Relaxed point defects in AgCuHgGeTe4 (I-4)

Each is one defect in a periodic cell, named by the atoms that it adds and removes. Nearby atoms may have rearranged, and its site needn't be the most stable one. Unless it was free, the lattice is the bulk crystal's, which may come from another functional.

One interstitial Mg atom (Ag6Cu6Ge6Hg6MgTe24), relaxed in r2SCAN:
49
Lattice="-9.488 3.1627 -6.0769 -3.1627 9.488 6.0769 3.1627 9.488 -6.0769" pbc="T T T"
Hg -6.005 9.847 -9.152
Te -7.841 7.789 -7.688
Te -7.853 14.016 -7.554
Te -4.544 11.369 -7.419
Cu -6.337 6.369 -6.192
Ag -9.42 9.45 -6.151
Cu -6.291 12.665 -6.056
Cu -0.059 12.701 -6.07
Ag -3.097 9.439 -5.99
Te -7.695 4.771 -4.687
Te -4.959 7.912 -4.664
Te 1.471 7.881 -4.694
Te -7.687 11.026 -4.685
Te -4.881 14.271 -4.656
Te -7.77 17.443 -4.686
Te -1.406 11.107 -4.596
Hg -3.4 12.431 -3.198
Ge -6.251 3.252 -3.063
Hg -9.466 6.355 -3.085
Ge -0.008 9.47 -3.05
Hg -9.345 12.72 -3.143
Ge -6.323 15.798 -3.06
Hg -3.223 18.928 -3.05
Hg -3.131 6.487 -3.042
Ge -6.314 9.487 -3.025
Te -1.6 14.354 -1.615
Te -4.692 4.659 -1.462
Te -11.006 10.974 -1.53
Te -7.899 8.089 -1.43
Te -1.537 8.113 -1.379
Te -7.867 14.417 -1.429
Te -4.763 17.167 -1.416
Te -1.747 1.609 -1.267
Te -4.802 10.866 -1.33
Ag 0.062 12.653 -0.164
Cu -9.513 9.53 -0.082
Cu -3.113 15.742 -0.055
Ag -6.28 6.368 -0.001
Cu -3.124 9.524 0.029
Ag -12.562 12.641 -0.041
Ag -6.328 12.685 0.062
Te -1.748 4.774 1.396
Te -8.109 11.074 1.426
Te -1.715 11.131 1.428
Te -4.52 7.921 1.451
Te -4.564 14.251 1.488
Mg -1.425 14.312 1.482
Ge -3.099 6.361 3.026
Ge -3.304 12.512 3.174

One interstitial Mg atom (Ag6Cu6Ge6Hg6MgTe24, charge +1, atomic moments summing to 0.6 μB), loosely relaxed in r2SCAN:
49
Lattice="-9.488 3.1627 -6.0769 -3.1627 9.488 6.0769 3.1627 9.488 -6.0769" pbc="T T T"
Hg -5.92 9.951 -9.306
Te -7.92 7.716 -7.688
Te -7.904 14.018 -7.519
Te -4.578 11.381 -7.403
Cu -6.383 6.346 -6.163
Ag -9.438 9.43 -6.14
Cu -0.043 12.668 -6.057
Ag -3.136 9.438 -5.999
Cu -6.335 12.663 -6.041
Te -7.727 4.752 -4.653
Te -4.99 7.911 -4.671
Te 1.388 7.924 -4.666
Te -7.713 11.012 -4.674
Te -7.743 17.38 -4.651
Te -1.424 11.077 -4.608
Te -4.902 14.248 -4.648
Hg -3.352 12.478 -3.151
Ge -6.26 3.234 -3.06
Hg -9.499 6.348 -3.052
Hg -9.389 12.645 -3.071
Hg -3.202 6.464 -3.01
Ge -6.345 9.468 -3.031
Ge -0.056 9.493 -3.017
Ge -6.33 15.746 -3.025
Hg -3.234 18.891 -3.038
Te -1.593 14.345 -1.552
Te -11.045 10.915 -1.466
Te -4.71 4.614 -1.439
Te -7.905 8.074 -1.421
Te -1.557 8.094 -1.373
Te -4.808 10.85 -1.372
Te -7.906 14.401 -1.402
Te -4.793 17.145 -1.385
Te -1.7 1.646 -1.325
Ag 0.004 12.597 -0.056
Ag -6.299 6.337 0.001
Cu -9.507 9.493 -0.036
Cu -3.174 9.488 0.012
Ag -12.59 12.638 -0.016
Ag -6.341 12.65 0.034
Cu -3.144 15.73 -0.025
Te -1.759 4.762 1.411
Te -8.108 11.055 1.445
Te -4.551 7.885 1.46
Te -1.798 11.08 1.476
Te -4.58 14.191 1.512
Mg -1.43 14.364 1.541
Ge -3.118 6.338 3.033
Ge -3.311 12.506 3.153

One interstitial Mg atom (Ag12Cu12Ge12Hg12MgTe48, charge +2), relaxed in r2SCAN:
97
Lattice="-9.488 -9.488 -6.0769 9.488 -9.488 -6.0769 6.3253 -6.3253 12.1538" pbc="T T T"
Te 1.768 -17.413 -10.73
Hg -0.01 -15.812 -9.129
Te -4.719 -14.072 -7.511
Te 1.581 -14.033 -7.528
Te 1.71 -20.271 -7.393
Ag 3.125 -15.804 -6.115
Cu -0.014 -12.651 -6.083
Cu 6.32 -12.722 -6.105
Ag 3.156 -9.506 -6.079
Te -1.394 -14.261 -4.659
Te -4.941 -11.07 -4.652
Te 1.364 -11.039 -4.66
Te 7.706 -11.025 -4.694
Te -1.392 -7.94 -4.687
Te 4.943 -20.561 -4.635
Te 1.395 -17.36 -4.628
Te 4.885 -14.278 -4.582
Mg 8.027 -14.13 -4.556
Te 4.922 -7.953 -4.642
Hg 9.856 -12.229 -3.202
Hg -3.289 -6.47 -3.197
Hg 3.083 -19.06 -3.053
Hg -3.153 -12.668 -3.06
Ge -6.284 -9.456 -3.057
Hg 3.16 -6.306 -3.065
Ge -0.017 -15.811 -3.029
Hg 3.062 -12.574 -2.978
Ge -0.034 -9.498 -3.042
Ge 6.291 -9.484 -2.993
Ge 6.156 -15.963 -2.943
Te 7.871 -14.448 -1.618
Te 1.588 -8.136 -1.462
Te -1.602 -4.611 -1.541
Te 4.735 -23.527 -1.448
Te -1.582 -17.211 -1.44
Te 1.549 -14.429 -1.421
Te -1.575 -10.9 -1.436
Te 4.767 -10.909 -1.401
Te -4.761 -8.09 -1.408
Te 7.894 -8.112 -1.429
Te 4.644 -17.327 -1.336
Cu 9.443 -15.784 -0.058
Ag -0.005 -6.398 -0.092
Cu 3.112 -15.824 0.045
Ag -0.013 -12.659 0.007
Ag 6.371 -12.717 -0.048
Cu -3.147 -9.493 -0.01
Cu 3.173 -9.504 0.02
Ag 6.334 -6.342 0.004
Cu 3.168 -3.17 -0.041
Ag 6.339 -19.01 0.056
Ag 12.677 -12.695 0.067
Cu 9.469 -9.474 0.051
Te 4.527 -20.557 1.437
Te 1.724 -17.438 1.44
Te 8.1 -17.402 1.42
Te -1.796 -14.212 1.414
Te 4.562 -14.226 1.405
Te 10.851 -14.232 1.416
Te 1.771 -11.11 1.417
Te 8.084 -11.12 1.416
Te 4.549 -7.887 1.429
Te 1.752 -4.781 1.395
Te -1.797 -7.895 1.483
Ge 3.146 -18.982 3.039
Ge 9.485 -18.981 3.028
Hg 0.003 -15.773 3.01
Hg 6.309 -15.825 3.029
Hg 12.636 -15.822 3.016
Ge -3.17 -12.657 3.038
Ge 3.177 -12.665 3.022
Ge 9.469 -12.676 3.037
Hg 6.335 -9.515 3.029
Hg 0.061 -9.556 3.076
Ge 3.163 -6.365 3.065
Te 4.714 -17.592 4.63
Te 7.918 -14.07 4.64
Te 1.611 -14.046 4.631
Te -1.614 -11.262 4.644
Te 4.718 -11.26 4.633
Te 4.709 -4.933 4.633
Te 11.047 -17.604 4.655
Te 11.009 -11.298 4.665
Te 1.581 -7.719 4.661
Ag -3.138 -15.779 6.01
Cu 6.328 -12.655 6.049
Ag 3.151 -15.836 6.057
Cu -0.001 -12.661 6.05
Cu 12.63 -12.671 6.088
Ag 3.165 -9.488 6.059
Ag 9.461 -9.497 6.062
Cu 6.307 -6.332 6.068
Te 7.702 -11.058 7.497
Te 1.381 -11.04 7.471
Te 4.925 -7.934 7.507
Ge 6.357 -9.463 9.104
Te 7.903 -8.083 10.707

One interstitial Al atom (Ag6AlCu6Ge6Hg6Te24, charge +3), loosely relaxed in r2SCAN:
49
Lattice="-9.488 3.1627 -6.0769 -3.1627 9.488 6.0769 3.1627 9.488 -6.0769" pbc="T T T"
Hg -6.317 9.502 -9.153
Ge -3.403 12.664 -9.16
Te -7.864 7.77 -7.472
Te -4.807 11.247 -7.487
Te -7.917 14.109 -7.522
Cu -6.329 6.273 -6.141
Cu -6.372 12.681 -6.119
Ag -9.435 15.881 -6.066
Ag -9.422 9.456 -5.978
Ag -3.22 9.568 -6.009
Ag -3.209 15.912 -5.908
Ag -9.455 21.95 -5.944
Te -7.825 4.78 -4.728
Te -5.042 7.975 -4.711
Te -1.403 11.076 -4.662
Te -4.925 14.208 -4.67
Te 1.31 7.86 -4.636
Te -7.708 11.095 -4.629
Te -7.677 17.41 -4.631
Al -3.176 3.124 -3.208
Hg -9.553 6.374 -3.062
Ge 0.037 9.561 -3.07
Ge -6.335 15.763 -3.069
Hg -3.181 6.899 -3.011
Ge -6.341 9.545 -3.023
Hg -9.456 12.64 -3.022
Hg -3.177 12.657 -3.043
Ge 0.023 15.749 -3.036
Hg -3.097 18.364 -3.017
Te -1.594 1.727 -1.599
Te -4.76 4.571 -1.645
Te -7.848 8.045 -1.482
Te -11.076 10.878 -1.459
Te -4.754 10.909 -1.402
Te -7.853 14.376 -1.408
Te -1.581 14.391 -1.441
Te -1.406 8.159 -1.346
Te -4.917 17.185 -1.338
Cu -3.197 3.151 -0.076
Cu -9.492 9.403 -0.119
Cu -3.077 9.573 -0.06
Cu -3.178 15.843 -0.124
Ag -6.317 12.628 0.121
Te -4.381 7.853 1.335
Te -1.801 4.748 1.361
Te -1.658 11.085 1.406
Te -8.133 11.033 1.58
Te -4.542 14.233 1.62
Ge -2.951 12.626 3.053

One interstitial Al atom (Ag6AlCu6Ge6Hg6Te24, charge +1), loosely relaxed in r2SCAN:
49
Lattice="-9.488 3.1627 -6.0769 -3.1627 9.488 6.0769 3.1627 9.488 -6.0769" pbc="T T T"
Ag -6.299 12.656 -11.938
Hg -6.457 9.437 -9.126
Ge -3.162 12.644 -9.08
Te -4.76 11.182 -7.562
Te -7.921 14.043 -7.579
Te -7.817 7.694 -7.344
Ag -3.132 9.384 -6.196
Cu -6.339 12.629 -6.185
Al -3.126 6.346 -6.07
Cu -6.352 19.004 -6.061
Cu -6.051 6.321 -6.042
Ag -9.441 9.451 -5.95
Cu 0.001 12.592 -6.023
Te -4.897 14.174 -4.763
Te 1.299 7.857 -4.69
Te -1.44 10.982 -4.662
Te -7.793 17.398 -4.721
Te -7.605 4.769 -4.628
Te -7.684 11.107 -4.603
Te -4.741 7.885 -4.475
Hg -9.85 12.241 -3.326
Ge -6.324 15.787 -3.298
Ge -0.024 9.448 -3.059
Hg -9.457 6.34 -3.044
Ge -6.358 9.545 -2.981
Hg -3.223 12.537 -3.049
Ge -0.08 15.753 -2.98
Hg -3.134 6.351 -2.622
Te -4.718 17.269 -1.759
Te -7.902 14.4 -1.69
Te -7.933 8.134 -1.408
Te -1.709 14.37 -1.436
Te -1.447 1.795 -1.312
Te -4.786 4.501 -1.314
Te -1.488 8.156 -1.28
Te -11.206 10.845 -1.34
Te -4.829 10.939 -1.321
Ag -0.008 12.651 -0.112
Cu -3.4 15.815 -0.088
Ag -6.346 6.378 -0.018
Ag -6.381 12.821 0.034
Cu -3.165 9.569 0.064
Te -4.535 7.868 1.423
Te -8.106 11.123 1.414
Te -1.814 4.751 1.477
Te -1.701 11.121 1.482
Te -4.663 14.323 1.599
Hg -5.961 9.889 2.77
Ge -3.036 12.672 3.134

One interstitial Al atom (Ag6AlCu6Ge6Hg6Te24, charge +2, atomic moments summing to 0.7 μB), loosely relaxed in r2SCAN:
49
Lattice="-9.488 3.1627 -6.0769 -3.1627 9.488 6.0769 3.1627 9.488 -6.0769" pbc="T T T"
Ge -3.393 12.683 -9.222
Hg -6.308 9.526 -9.126
Te -7.865 7.79 -7.487
Te -4.808 11.265 -7.488
Te -7.919 14.115 -7.514
Cu -6.333 18.874 -6.171
Cu -6.336 6.293 -6.133
Cu -6.384 12.683 -6.112
Ag -9.443 15.887 -6.058
Ag -9.434 9.484 -6.001
Ag -3.198 9.576 -6.045
Ag -9.51 21.976 -5.967
Ag -3.203 15.901 -5.907
Te -7.908 4.831 -4.771
Te -5.014 7.98 -4.712
Te -1.375 11.085 -4.691
Te -4.938 14.209 -4.664
Te 1.309 7.852 -4.635
Te -7.714 11.096 -4.612
Te -7.684 17.398 -4.605
Al -3.202 3.116 -3.196
Hg -9.528 6.372 -3.051
Ge 0.041 9.562 -3.074
Hg -3.16 12.645 -3.077
Hg -3.181 18.412 -3.144
Ge -6.333 9.534 -3.028
Hg -9.476 12.617 -3
Ge 0.042 15.75 -3.025
Ge -6.34 15.753 -3.043
Hg -3.239 6.821 -2.939
Te -1.588 1.737 -1.604
Te -4.718 4.594 -1.597
Te -7.838 8.05 -1.468
Te -1.581 14.386 -1.453
Te -1.428 8.171 -1.367
Te -11.083 10.871 -1.417
Te -4.735 10.908 -1.426
Te -7.874 14.369 -1.391
Te -4.893 17.17 -1.345
Cu -3.139 3.176 -0.061
Cu -3.18 15.818 -0.108
Cu -3.089 9.569 -0.044
Ag -6.309 12.616 0.097
Te -4.369 7.828 1.348
Te -1.761 4.757 1.399
Te -1.66 11.082 1.42
Te -8.04 10.945 1.56
Te -4.55 14.232 1.614
Ge -2.96 12.637 3.054

One interstitial P atom (Ag6Cu6Ge6Hg6PTe24, charge -3), loosely relaxed in r2SCAN:
49
Lattice="-9.488 3.1627 -6.0769 -3.1627 9.488 6.0769 3.1627 9.488 -6.0769" pbc="T T T"
Hg -6.254 9.487 -9
Te -7.905 14.087 -7.476
Te -4.653 11.321 -7.43
Te -7.847 7.814 -7.342
Cu -6.09 6.143 -6.413
Ag -9.451 3.328 -6.039
Ag -3.074 9.479 -6.002
Cu -6.287 12.732 -6.049
Ag -3.2 15.84 -5.985
Cu -6.309 18.983 -6.004
Ag -9.527 9.544 -5.925
Ag -9.474 15.788 -5.948
Te -4.924 7.866 -4.726
Te -7.588 4.791 -4.623
Te 1.527 7.96 -4.574
Te -7.493 10.967 -4.63
Te -1.388 11.136 -4.547
Te -4.952 14.302 -4.501
Te -7.68 17.402 -4.527
Hg -10.166 11.582 -3.791
Hg -3.134 6.385 -3.136
Ge -6.266 3.195 -2.998
Hg -9.362 6.326 -2.971
Ge -6.098 9.485 -2.959
Ge 0.025 9.489 -3.018
Hg -3.305 12.593 -2.967
Ge -0.122 15.675 -2.869
Ge -6.139 16.048 -2.77
Te -8.653 13.834 -2.096
Te -4.39 17.564 -1.452
Te -1.416 1.988 -1.424
Te -4.737 4.652 -1.395
Te -1.573 8.119 -1.42
Te -7.855 8.169 -1.39
Te -11.247 10.758 -1.257
Te -1.691 14.298 -1.296
Te -4.755 10.95 -1.155
P -6.999 15.29 -0.767
Ag -6.628 12.833 -0.322
Cu -3.174 3.212 0.003
Cu -3.095 9.514 0.135
Cu -3.133 15.935 0.085
Te -8.057 11.174 1.413
Te -4.652 14.274 1.351
Te -4.509 7.849 1.509
Te -1.787 4.721 1.558
Te -1.699 11.035 1.61
Hg -6.064 9.802 2.974
Ge -3.022 12.898 2.972

One interstitial P atom (Ag6Cu6Ge6Hg6PTe24, charge -1), loosely relaxed in r2SCAN:
49
Lattice="-9.488 3.1627 -6.0769 -3.1627 9.488 6.0769 3.1627 9.488 -6.0769" pbc="T T T"
Ge -3.186 12.653 -9.123
Hg -6.61 9.771 -8.976
Hg -6.465 15.692 -8.991
Te -7.995 7.726 -7.465
Te -4.784 11.333 -7.452
Te -7.883 13.898 -7.302
Ag -3.189 9.427 -6.244
Cu -6.405 6.317 -6.057
Cu -6.385 18.958 -6.055
Ag -9.456 22.072 -6.067
Ag -9.437 9.639 -6.008
Ag -9.323 15.846 -5.93
Cu -5.988 12.83 -5.677
P -6.047 15.079 -5.201
Te 1.256 7.933 -4.769
Te -1.426 10.989 -4.76
Te -4.992 7.948 -4.665
Te -3.85 14.081 -4.691
Te -7.785 4.731 -4.608
Te -7.594 11.115 -4.545
Te -7.992 17.739 -4.468
Hg -3.054 6.412 -3.232
Ge -6.649 15.925 -3.152
Ge 0.035 9.562 -3.125
Ge 0.011 15.709 -3.059
Hg -9.502 12.639 -2.999
Hg -3.223 18.923 -3.017
Ge -6.426 9.36 -2.946
Hg -3.105 12.187 -2.755
Te -4.511 4.498 -1.683
Te -1.536 1.689 -1.468
Te -1.534 8.104 -1.535
Te -11.077 10.83 -1.47
Te -4.824 17.078 -1.539
Te -1.469 14.268 -1.436
Te -7.957 14.42 -1.398
Te -7.963 7.927 -1.282
Te -4.903 10.734 -1.24
Ag -5.795 6.492 -0.383
Cu -3.14 15.713 -0.19
Cu -3.107 3.122 -0.018
Cu -3.065 9.473 -0.017
Ag -6.399 12.675 0.074
Te -4.48 14.159 1.344
Te -1.693 4.729 1.408
Te -8.139 11.055 1.439
Te -1.712 11.099 1.427
Te -4.439 7.933 1.502
Ge -3.154 12.624 3.025

One interstitial P atom (Ag6Cu6Ge6Hg6PTe24, charge +1), relaxed in r2SCAN:
49
Lattice="-9.488 3.1627 -6.0769 -3.1627 9.488 6.0769 3.1627 9.488 -6.0769" pbc="T T T"
Ge -3.219 12.636 -9.113
Hg -6.355 9.534 -8.996
Te -8.015 7.754 -7.497
Te -7.946 14.056 -7.53
Te -4.77 11.32 -7.414
Ag -3.187 9.428 -6.176
Cu -6.46 6.365 -6.075
Cu -0.016 12.615 -6.118
Cu -6.377 18.967 -6.072
Cu -6.419 12.733 -5.984
Ag -9.484 15.78 -6.049
Te -1.268 10.85 -4.756
Te 1.432 7.838 -4.67
Te -4.979 7.919 -4.69
Te -7.806 11.017 -4.665
Te -7.765 4.704 -4.645
Te -7.864 17.468 -4.632
P -5.66 14.181 -4.48
Te -3.392 14.645 -4.212
Hg -9.498 6.313 -3.079
Hg -3.158 6.338 -3.146
Ge 0.085 9.382 -3.072
Ge -6.358 9.487 -3.097
Ge -6.55 15.825 -3.094
Hg -9.499 12.647 -2.991
Hg -3.22 18.978 -3.018
Hg -2.754 12.085 -2.801
Te -1.564 1.744 -1.464
Te -4.693 4.516 -1.532
Te -7.945 8.12 -1.476
Te -1.592 8.099 -1.503
Te -4.81 17.128 -1.52
Te -11.094 10.881 -1.429
Te -4.873 10.94 -1.415
Te -1.564 14.409 -1.385
Te -8.016 14.458 -1.388
Ag -5.917 6.667 -0.436
Cu -3.132 9.613 -0.146
Ag -0.113 6.333 -0.005
Cu -3.207 15.802 -0.016
Ag -0.025 18.959 -0.003
Ag -6.441 12.71 0.055
Te -1.82 4.722 1.422
Te -4.425 8.046 1.447
Te -8.152 11.066 1.442
Te -1.768 11.077 1.439
Te -4.565 14.182 1.395
Ge -3.141 6.326 3.027
Ge -3.176 12.641 3.013

One interstitial P atom (Ag6Cu6Ge6Hg6PTe24, charge -2, atomic moments summing to 0.7 μB), loosely relaxed in r2SCAN:
49
Lattice="-9.488 3.1627 -6.0769 -3.1627 9.488 6.0769 3.1627 9.488 -6.0769" pbc="T T T"
Hg -6.28 9.283 -9.143
Ge -3.189 12.571 -9.114
Te -4.792 11.163 -7.556
Te -7.962 14.193 -7.479
Te -7.79 7.644 -7.283
Cu -6.379 12.651 -6.177
Ag -3.086 9.46 -6.147
Ag 3.029 9.465 -6.107
Ag -3.232 15.868 -6.074
Cu -6.237 6.19 -5.898
Ag -9.551 15.73 -5.84
Te -4.922 7.991 -4.653
Te -1.444 11.168 -4.726
Te -4.93 14.189 -4.707
Te -7.758 4.625 -4.612
Te -7.745 11.104 -4.646
Te -7.495 17.232 -4.622
Te 1.306 8.044 -4.48
Hg -9.57 6.404 -3.158
Ge -6.325 9.551 -3.075
Ge -0.08 9.685 -3.059
Hg -3.157 12.708 -3.083
Ge -6.163 15.736 -2.972
Hg -3.359 6.416 -2.909
Hg -9.459 12.567 -2.877
Hg -2.97 18.934 -2.836
Te -1.409 1.877 -1.552
Te -7.91 8.117 -1.532
Te -1.585 8.157 -1.487
Te -4.784 10.995 -1.475
Te -1.518 14.448 -1.527
Te -4.869 4.52 -1.381
Te -11.137 10.858 -1.407
Te -7.849 14.379 -1.405
Te -4.575 17.116 -1.293
Cu -3.117 3.127 -0.16
Ag 0.067 6.427 -0.147
Cu -9.495 9.47 -0.063
Cu -3.208 9.55 -0.13
Ag -6.442 12.533 0.099
Cu -3.134 15.657 0.305
Te -1.732 4.805 1.195
Te -4.578 7.959 1.301
P -1.569 14.3 1.28
Te -1.786 10.838 1.54
Te -8.114 10.934 1.548
Te -4.905 14.247 1.585
Ge -3.135 6.353 2.847
Ge -2.857 12.961 2.814

One interstitial P atom (Ag6Cu6Ge6Hg6PTe24, atomic moments summing to 0.6 μB), loosely relaxed in r2SCAN:
49
Lattice="-9.488 3.1627 -6.0769 -3.1627 9.488 6.0769 3.1627 9.488 -6.0769" pbc="T T T"
Ge -3.187 12.648 -9.126
Hg -6.383 15.796 -9.066
Hg -6.56 9.642 -9.024
Te -7.997 7.716 -7.459
Te -4.791 11.262 -7.505
Te -7.91 14.015 -7.427
Cu -6.408 6.314 -6.057
Ag -3.161 9.473 -6.135
Cu -6.374 18.935 -6.084
Ag -9.452 22.078 -6.074
Ag -9.452 9.601 -6.001
Cu -6.137 12.837 -5.901
Ag -9.393 15.801 -5.888
P -5.98 15.048 -5.148
Te -3.9 13.811 -4.873
Te -4.983 7.941 -4.676
Te 1.307 7.941 -4.714
Te -1.386 11.02 -4.664
Te -7.776 4.72 -4.618
Te -7.638 11.131 -4.587
Te -7.923 17.636 -4.506
Hg -3.041 6.415 -3.234
Ge 0.025 9.505 -3.075
Ge 0.004 15.747 -3.064
Ge -6.586 15.885 -3.079
Ge -6.349 9.462 -3.012
Hg -9.502 12.643 -2.977
Hg -3.223 18.939 -3.006
Hg -2.951 12.363 -2.608
Te -4.52 4.505 -1.689
Te -1.546 8.097 -1.487
Te -11.083 10.83 -1.46
Te -4.823 17.125 -1.484
Te -1.552 1.691 -1.445
Te -7.895 8.039 -1.392
Te -7.949 14.406 -1.371
Te -4.833 10.81 -1.287
Te -1.452 14.379 -1.338
Ag -5.917 6.432 -0.373
Cu -3.174 15.778 -0.096
Cu -3.131 3.126 -0.025
Cu -3.12 9.443 0.006
Ag -6.4 12.634 0.083
Te -1.738 4.748 1.398
Te -8.164 11.038 1.441
Te -4.496 14.15 1.355
Te -4.526 7.889 1.476
Te -1.755 11.055 1.456
Ge -3.169 12.618 3.041

One interstitial N atom (Ag6Cu6Ge6Hg6NTe24, charge -3), loosely relaxed in r2SCAN:
49
Lattice="-9.488 3.1627 -6.0769 -3.1627 9.488 6.0769 3.1627 9.488 -6.0769" pbc="T T T"
Hg -6.323 9.368 -9.084
Te -4.78 11.292 -7.574
Te -7.916 7.704 -7.491
Te -7.96 14.068 -7.525
Cu -6.394 6.256 -6.086
N -3.161 6.341 -6.062
Cu -6.386 12.647 -6.125
Ag -9.408 9.497 -6.015
Ag -3.197 9.764 -5.97
Te -4.566 7.617 -4.862
Te 1.485 7.917 -4.664
Te -4.968 14.251 -4.694
Te -7.735 17.355 -4.72
Te -7.785 4.721 -4.643
Te -7.662 11.039 -4.602
Te -1.326 11.127 -4.566
Ge -6.178 9.302 -3.227
Ge -6.333 3.176 -3.079
Ge 0.016 9.431 -3.052
Ge -6.358 15.8 -3.078
Hg -9.456 6.368 -2.99
Hg -3.289 12.634 -2.993
Hg -9.282 12.862 -2.936
Hg -3.279 18.748 -2.84
Hg -3.151 6.33 -2.734
Te -1.516 1.809 -1.547
Te -11.101 10.914 -1.55
Te -1.602 14.392 -1.481
Te -7.885 8.142 -1.448
Te -4.796 10.829 -1.449
Te -4.809 4.513 -1.338
Te -1.52 8.123 -1.322
Te -7.691 14.446 -1.216
Te -4.992 17.146 -1.197
Cu -9.586 9.514 -0.109
Cu -3.078 15.886 -0.06
Cu -3.088 3.133 -0.05
Ag -6.342 6.395 0.027
Cu -3.162 9.542 -0.007
Ag -0.099 12.615 0.027
Ag -6.287 12.419 0.182
Te -4.849 14.518 1.247
Te -1.728 4.726 1.414
Te -4.486 7.873 1.412
Te -8.216 11.023 1.453
Te -1.822 11.093 1.512
Ge -3.262 12.858 2.879
Ge -3.155 6.288 2.995
Ag -3.162 9.51 5.965

One interstitial N atom (Ag6Cu6Ge6Hg6NTe24, charge -1), loosely relaxed in r2SCAN:
49
Lattice="-9.488 3.1627 -6.0769 -3.1627 9.488 6.0769 3.1627 9.488 -6.0769" pbc="T T T"
Ag -6.309 12.614 -12.116
Ge -3.173 12.621 -9.09
Hg -6.371 15.751 -9.058
Hg -6.267 9.62 -8.984
Te -7.942 7.724 -7.508
Te -4.845 11.447 -7.381
Te -7.952 14.039 -7.434
Ag -3.207 9.517 -6.247
Cu -6.395 6.324 -6.056
Ag -9.472 9.525 -6.063
Cu -6.374 18.934 -6.058
Ag -9.5 15.827 -6.049
Cu -6.404 12.978 -5.634
Te -4.04 14.225 -4.781
Te -4.939 7.93 -4.683
Te 1.389 7.868 -4.651
Te -1.356 10.957 -4.69
Te -7.737 4.711 -4.602
Te -7.692 11.053 -4.586
N -6.025 14.573 -4.583
Te -7.867 17.468 -4.595
Hg -3.048 6.373 -3.191
Ge -6.539 15.687 -3.218
Ge 0.073 9.481 -3.085
Ge 0.006 15.748 -3.058
Ge -6.316 9.448 -3.019
Hg -3.203 18.896 -2.995
Hg -3.098 12.428 -2.915
Hg -9.506 12.595 -2.938
Te -4.564 4.523 -1.601
Te -4.862 17.098 -1.551
Te -1.539 1.704 -1.457
Te -1.524 8.102 -1.496
Te -7.907 8.064 -1.423
Te -11.106 10.827 -1.426
Te -7.968 14.39 -1.385
Te -1.533 14.408 -1.42
Te -4.806 10.846 -1.336
Ag -5.916 6.553 -0.368
Cu -3.184 15.844 -0.099
Cu -3.13 3.114 -0.015
Cu -3.084 9.507 -0.038
Ag -6.392 12.645 0.06
Te -4.486 14.161 1.349
Te -1.734 4.728 1.412
Te -4.441 7.952 1.471
Te -8.126 11.028 1.452
Te -1.722 11.066 1.459
Ge -3.143 12.622 3.028

One interstitial N atom (Ag6Cu6Ge6Hg6NTe24, charge +1), loosely relaxed in r2SCAN:
49
Lattice="-9.488 3.1627 -6.0769 -3.1627 9.488 6.0769 3.1627 9.488 -6.0769" pbc="T T T"
Ag -6.327 12.623 -12.116
Ge -3.167 12.599 -9.083
Hg -6.29 15.747 -9.119
Hg -6.268 9.554 -8.931
Te -7.958 7.741 -7.469
Te -4.819 11.474 -7.363
Te -7.935 14.096 -7.429
Ag -3.273 9.479 -6.254
Cu -6.388 6.324 -6.074
Cu -6.378 18.947 -6.058
Ag -9.506 9.515 -6.011
Cu -6.499 13.162 -5.522
Te -1.142 10.727 -4.835
Te -4.933 7.897 -4.664
Te -7.913 17.435 -4.69
Te -7.708 4.68 -4.618
Te 1.464 7.803 -4.643
Te -7.68 11.048 -4.629
N -5.792 14.458 -4.311
Te -3.805 14.55 -4.161
Hg -3.118 11.939 -3.412
Ge -6.605 15.731 -3.201
Hg -3.127 6.326 -3.106
Ge -6.343 9.422 -3.043
Ge 0.156 9.353 -3.005
Hg -9.526 12.624 -3.034
Hg -3.181 18.956 -3.024
Te -1.739 14.483 -1.588
Te -4.896 17.138 -1.606
Te -1.511 1.734 -1.474
Te -4.658 4.489 -1.464
Te -1.545 8.071 -1.461
Te -4.805 10.888 -1.459
Te -7.917 8.06 -1.405
Te -11.073 10.885 -1.419
Te -7.983 14.389 -1.417
Ag -5.984 6.523 -0.27
Ag -0.141 12.744 -0.162
Cu -3.115 9.563 -0.114
Cu -3.257 15.885 -0.052
Cu -3.091 3.121 -0.014
Ag -6.36 12.663 0.025
Te -8.112 11.044 1.432
Te -1.745 11.109 1.394
Te -4.542 14.194 1.393
Te -1.748 4.718 1.465
Te -4.418 7.998 1.45
Ge -3.126 6.33 3.038
Ge -3.128 12.653 3.011

One interstitial N atom (Ag6Cu6Ge6Hg6NTe24, charge -2, atomic moments summing to 0.6 μB), loosely relaxed in r2SCAN:
49
Lattice="-9.488 3.1627 -6.0769 -3.1627 9.488 6.0769 3.1627 9.488 -6.0769" pbc="T T T"
Hg -6.342 9.379 -9.097
Te -4.788 11.277 -7.562
Te -7.939 7.715 -7.488
Te -7.951 14.066 -7.517
Cu -6.395 6.256 -6.124
Cu -6.38 12.649 -6.115
Ag -9.394 9.522 -5.988
Ag -3.18 9.742 -5.992
Te -4.57 7.612 -4.886
Te -4.943 14.237 -4.696
Te -7.748 17.363 -4.727
Te -7.757 4.726 -4.637
Te 1.446 7.932 -4.641
Te -7.636 11.049 -4.562
Te -1.342 11.124 -4.564
Ge -6.143 9.29 -3.197
Ge -6.336 3.168 -3.054
Ge -6.352 15.802 -3.129
Hg -9.46 6.367 -2.992
Ge 0.001 9.454 -3.031
Hg -3.288 12.613 -2.97
Hg -9.348 12.773 -2.999
Hg -3.214 18.836 -2.862
Hg -3.127 6.341 -2.764
Te -1.521 1.803 -1.509
Te -7.878 8.139 -1.454
Te -11.116 10.915 -1.502
Te -1.603 14.405 -1.479
Te -4.791 4.52 -1.351
Te -4.78 10.813 -1.399
Te -1.518 8.127 -1.31
Te -7.705 14.447 -1.281
Te -4.969 17.148 -1.271
Cu -9.57 9.505 -0.11
N -6.331 15.809 -0.065
Cu -3.082 15.895 -0.065
Cu -3.102 3.138 -0.035
Ag -6.35 6.375 -0.004
Ag -0.087 12.627 -0.004
Cu -3.147 9.533 0.072
Ag -6.328 12.417 0.17
Te -4.856 14.501 1.212
Te -1.739 4.751 1.416
Te -4.531 7.864 1.433
Te -8.206 10.99 1.48
Te -1.787 11.119 1.536
Ge -3.282 12.86 2.885
Ge -3.158 6.295 3.01
Ag -3.166 9.518 6.021
